Relaxed surfaces of Zr (P63/mmc)

Miller indices refer to the conventional cell with roughly a = 3.2 Å, c = 5.2 Å. A slab's termination, or an adsorbate's site, needn't be the most stable one. Unless it was free, the lattice is the bulk crystal's, which may come from another functional.

A (10-11) slab (Zr12), relaxed in r2SCAN:
12
Lattice="3.2455 0 0 1.6228 5.8693 0 0 0 27.7485" pbc="T T F"
Zr 3.246 2.453 7.614
Zr 1.623 5.105 8.009
Zr 1.623 1.183 9.933
Zr 3.246 3.891 10.366
Zr 1.623 5.671 12.446
Zr 1.623 2.514 12.847
Zr 3.246 4.326 14.902
Zr 3.246 1.169 15.303
Zr 1.623 2.949 17.383
Zr 3.246 5.657 17.816
Zr 3.246 1.735 19.74
Zr 1.623 4.387 20.135

A (0001) slab (Zr6), relaxed in r2SCAN:
6
Lattice="3.2455 0 0 -1.6228 2.8107 0 0 0 27.8814" pbc="T T F"
Zr 1.598 0.974 7.619
Zr -0.022 1.909 10.037
Zr 1.599 0.973 12.673
Zr -0.024 1.91 15.232
Zr 1.598 0.974 17.868
Zr -0.022 1.909 20.287

A (11-20) slab (Zr20), relaxed in r2SCAN:
20
Lattice="5.1526 0 0 0 5.6214 0 0 0 29.6048" pbc="T T F"
Zr 1.288 1.738 7.654
Zr 3.864 3.883 7.654
Zr 3.864 0.895 9.154
Zr 1.288 4.726 9.154
Zr 1.288 1.864 10.75
Zr 3.864 3.757 10.75
Zr 3.864 0.938 12.362
Zr 1.288 4.684 12.362
Zr 1.288 1.868 13.983
Zr 3.864 3.754 13.983
Zr 3.864 0.943 15.622
Zr 1.288 4.678 15.622
Zr 1.288 1.873 17.243
Zr 3.864 3.748 17.243
Zr 3.864 0.946 18.854
Zr 1.288 4.675 18.854
Zr 1.288 1.915 20.451
Zr 3.864 3.706 20.451
Zr 3.864 1.073 21.95
Zr 1.288 4.549 21.95

A (10-10) slab (Zr12), relaxed in r2SCAN:
12
Lattice="3.2455 0 0 0 5.1526 0 0 0 29.9904" pbc="T T F"
Zr 1.623 3.864 7.618
Zr 0 1.288 8.493
Zr 0 3.864 10.315
Zr 1.623 1.288 11.257
Zr 1.623 3.864 13.12
Zr 0 1.288 14.055
Zr 0 3.864 15.936
Zr 1.623 1.288 16.87
Zr 1.623 3.864 18.733
Zr 0 1.288 19.676
Zr 0 3.864 21.498
Zr 1.623 1.288 22.373

A (10-12) slab (Zr16), relaxed in r2SCAN:
16
Lattice="3.2455 0 0 0 7.6255 0 0 0 28.9273" pbc="T T F"
Zr 1.623 7.532 7.745
Zr 1.623 3.219 8.181
Zr 0 5.615 9.469
Zr 0 1.261 9.976
Zr 1.623 3.609 11.345
Zr 1.623 6.807 11.904
Zr 0 1.571 13.208
Zr 0 4.728 13.835
Zr 1.623 7.126 15.092
Zr 1.623 2.658 15.719
Zr 0 5.048 17.024
Zr 0 0.619 17.583
Zr 1.623 2.967 18.951
Zr 1.623 6.24 19.459
Zr 0 1.01 20.746
Zr 0 4.322 21.182

A (20-23) slab (Zr28), relaxed in r2SCAN:
28
Lattice="3.2455 0 0 1.6228 13.3152 0 0 0 29.3207" pbc="T T F"
Zr 1.623 0.068 7.837
Zr 1.623 3.352 7.8
Zr 3.246 6.003 8.591
Zr 3.246 9.411 8.792
Zr 3.246 1.781 9.867
Zr 1.623 11.829 9.854
Zr 1.623 4.419 10.703
Zr 1.623 7.615 10.796
Zr 3.246 10.069 11.94
Zr 1.623 0.03 12.074
Zr 3.246 2.637 12.933
Zr 3.246 5.821 13.072
Zr 1.623 8.32 14.057
Zr 1.623 11.537 14.233
Zr 1.623 0.854 15.087
Zr 1.623 4.071 15.264
Zr 3.246 6.57 16.248
Zr 3.246 9.754 16.388
Zr 1.623 12.361 17.246
Zr 3.246 2.322 17.381
Zr 1.623 4.776 18.524
Zr 1.623 7.972 18.618
Zr 1.623 0.562 19.466
Zr 3.246 10.61 19.454
Zr 3.246 2.981 20.529
Zr 3.246 6.388 20.73
Zr 1.623 9.039 21.521
Zr 1.623 12.323 21.483

A (11-22) slab (Zr22), relaxed in r2SCAN:
22
Lattice="5.6214 0 0 0 6.0895 0 0 0 28.7307" pbc="T T F"
Zr 1.87 1.001 7.721
Zr 0.941 4.046 7.721
Zr 4.809 0.147 8.861
Zr 3.623 3.192 8.861
Zr 0.891 2.451 10.264
Zr 1.919 5.495 10.264
Zr 3.772 1.516 11.6
Zr 4.66 4.561 11.6
Zr 0.931 0.659 13.019
Zr 1.88 3.704 13.019
Zr 4.699 2.855 14.365
Zr 3.733 5.9 14.365
Zr 1.88 2.006 15.712
Zr 0.931 5.051 15.712
Zr 4.66 1.149 17.131
Zr 3.772 4.194 17.131
Zr 1.919 0.215 18.467
Zr 0.891 3.26 18.467
Zr 3.623 2.519 19.869
Zr 4.809 5.563 19.869
Zr 0.941 1.664 21.01
Zr 1.87 4.709 21.01

A (21-30) slab (Zr30), relaxed in r2SCAN:
30
Lattice="5.1526 0 0 0 8.5868 0 0 0 30.2269" pbc="T T F"
Zr 1.288 6.805 7.722
Zr 3.864 4.777 8.035
Zr 1.288 1.177 8.597
Zr 3.864 7.932 8.971
Zr 1.288 4.261 9.686
Zr 3.864 2.486 9.968
Zr 1.288 7.4 10.734
Zr 3.864 5.518 11.038
Zr 1.288 1.819 11.717
Zr 3.864 8.57 12.122
Zr 1.288 4.906 12.812
Zr 3.864 3.058 13.139
Zr 1.288 7.976 13.889
Zr 3.864 6.125 14.219
Zr 1.288 2.455 14.922
Zr 3.864 0.612 15.305
Zr 1.288 5.529 16.007
Zr 3.864 3.678 16.338
Zr 1.288 0.009 17.088
Zr 3.864 6.747 17.415
Zr 1.288 3.083 18.105
Zr 3.864 1.247 18.51
Zr 1.288 6.136 19.189
Zr 3.864 4.253 19.493
Zr 1.288 0.581 20.259
Zr 3.864 7.392 20.541
Zr 1.288 3.721 21.256
Zr 3.864 1.89 21.63
Zr 1.288 6.876 22.192
Zr 3.864 4.848 22.505

A (11-21) slab (Zr20), relaxed in r2SCAN:
20
Lattice="5.6214 0 0 2.8107 5.4021 0 0 0 29.7042" pbc="T T F"
Zr 6.624 3.332 7.763
Zr 1.727 0.141 8.369
Zr 3.651 2.69 9.009
Zr 7.539 5.222 9.871
Zr 6.605 2.235 10.574
Zr 4.666 4.664 11.328
Zr 3.749 1.73 12.155
Zr 7.491 4.198 12.934
Zr 0.948 1.25 13.671
Zr 4.676 3.709 14.455
Zr 3.756 0.758 15.249
Zr 1.863 3.217 16.033
Zr 0.942 0.269 16.771
Zr 4.683 2.737 17.549
Zr 6.577 5.205 18.376
Zr 1.827 2.232 19.13
Zr 3.704 4.647 19.834
Zr 4.781 1.777 20.695
Zr 6.705 4.326 21.335
Zr 1.808 1.135 21.941

A (20-21) slab (Zr24), relaxed in r2SCAN:
24
Lattice="3.2455 0 0 1.6228 10.6815 0 0 0 30.14" pbc="T T F"
Zr 1.623 0.817 7.677
Zr 1.623 8.946 7.811
Zr 1.623 5.929 8.895
Zr 3.246 3.145 9.197
Zr 3.246 0.251 10.278
Zr 3.246 8.225 10.353
Zr 3.246 5.249 11.498
Zr 1.623 2.51 11.851
Zr 3.246 10.172 12.93
Zr 1.623 7.448 13.124
Zr 1.623 4.495 14.275
Zr 3.246 1.759 14.507
Zr 1.623 9.456 15.633
Zr 3.246 6.72 15.865
Zr 3.246 3.767 17.016
Zr 1.623 1.043 17.21
Zr 3.246 8.705 18.289
Zr 1.623 5.966 18.642
Zr 1.623 2.99 19.787
Zr 3.246 0.282 19.862
Zr 1.623 8.07 20.943
Zr 3.246 5.285 21.245
Zr 3.246 2.269 22.329
Zr 3.246 10.398 22.463

A (10-13) slab (Zr22), relaxed in r2SCAN:
22
Lattice="3.2455 0 0 1.6228 9.8817 0 0 0 30.8769" pbc="T T F"
Zr 3.246 9.135 8.176
Zr 1.623 2.761 8.812
Zr 1.623 6.67 8.832
Zr 3.246 0.533 10.293
Zr 3.246 4.726 10.553
Zr 3.246 7.892 11.387
Zr 1.623 2.501 12.056
Zr 1.623 5.553 13.099
Zr 3.246 0.058 13.365
Zr 3.246 3.111 14.632
Zr 3.246 7.644 14.82
Zr 1.623 0.704 16.057
Zr 1.623 5.237 16.245
Zr 1.623 8.291 17.512
Zr 3.246 2.795 17.778
Zr 3.246 5.847 18.82
Zr 1.623 0.457 19.49
Zr 1.623 3.622 20.324
Zr 1.623 7.815 20.584
Zr 3.246 1.679 22.045
Zr 3.246 5.588 22.065
Zr 3.246 9.095 22.7

A (11-23) slab (Zr26), relaxed in r2SCAN:
26
Lattice="5.6214 0 0 2.8107 7.0886 0 0 0 29.7442" pbc="T T F"
Zr 1.938 0.837 7.747
Zr 6.642 3.761 8.243
Zr 7.572 6.903 8.844
Zr 3.683 2.751 9.245
Zr 4.786 5.691 9.756
Zr 0.906 1.676 10.504
Zr 1.908 4.698 11.04
Zr 3.685 0.574 11.624
Zr 4.68 3.561 12.206
Zr 3.767 6.544 12.789
Zr 1.866 2.445 13.411
Zr 6.552 5.439 14.022
Zr 4.7 1.339 14.582
Zr 3.732 4.325 15.162
Zr 1.88 0.224 15.722
Zr 6.566 3.218 16.333
Zr 7.475 6.208 16.955
Zr 3.753 2.102 17.539
Zr 4.747 5.089 18.121
Zr 0.903 0.965 18.704
Zr 1.905 3.988 19.24
Zr 6.457 7.061 19.988
Zr 4.749 2.912 20.499
Zr 3.67 5.849 20.901
Zr 1.79 1.903 21.501
Zr 6.495 4.827 21.997
